Relaxed crystal structures

Ba2Ca2Sb2O (I4/mmm), relaxed in HSE06:
{"group": "I4/mmm", "cell": {"a": 4.898, "c": 17.739}, "sites": [["Ba", "4e", 0, 0, 0.1646], ["Ca", "4c", 0, 0.5, 0], ["Sb", "4e", 0, 0, 0.3731], ["O", "2a", 0, 0, 0]]}

Ca2TmSbO6 (R-3), relaxed in HSE06:
{"group": "R-3", "cell": {"a": 5.71, "c": 13.881}, "sites": [["Ca", "6c", 0, 0, 0.2681], ["Tm", "3a", 0, 0, 0], ["Sb", "3b", 0, 0, 0.5], ["O", "18f", 0.0286, 0.4182, 0.2504]]}

Ca2TmSbO6 (P21/c), relaxed in HSE06:
{"group": "P2_1/n", "cell": {"a": 5.567, "b": 5.753, "c": 7.997, "beta": 89.85}, "sites": [["Ca", "4e", 0.986, 0.0511, 0.251], ["Tm", "2b", 0.5, 0, 0], ["Sb", "2c", 0, 0.5, 0], ["O", "4e", 0.1056, 0.4574, 0.2354], ["O", "4e", 0.7126, 0.3112, 0.0525], ["O", "4e", 0.1835, 0.2148, 0.9407]]}

Ca3SbCl3 (Pm-3m), relaxed in HSE06:
{"group": "Pm-3m", "cell": {"a": 5.972}, "sites": [["Ca", "3c", 0, 0.5, 0.5], ["Sb", "1b", 0.5, 0.5, 0.5], ["Cl", "3d", 0.5, 0, 0]]}

Sr2Ca2Sb2O (I4/mmm), relaxed in HSE06:
{"group": "I4/mmm", "cell": {"a": 4.785, "c": 16.97}, "sites": [["Sr", "4e", 0, 0, 0.1654], ["Ca", "4c", 0, 0.5, 0], ["Sb", "4e", 0, 0, 0.3664], ["O", "2a", 0, 0, 0]]}
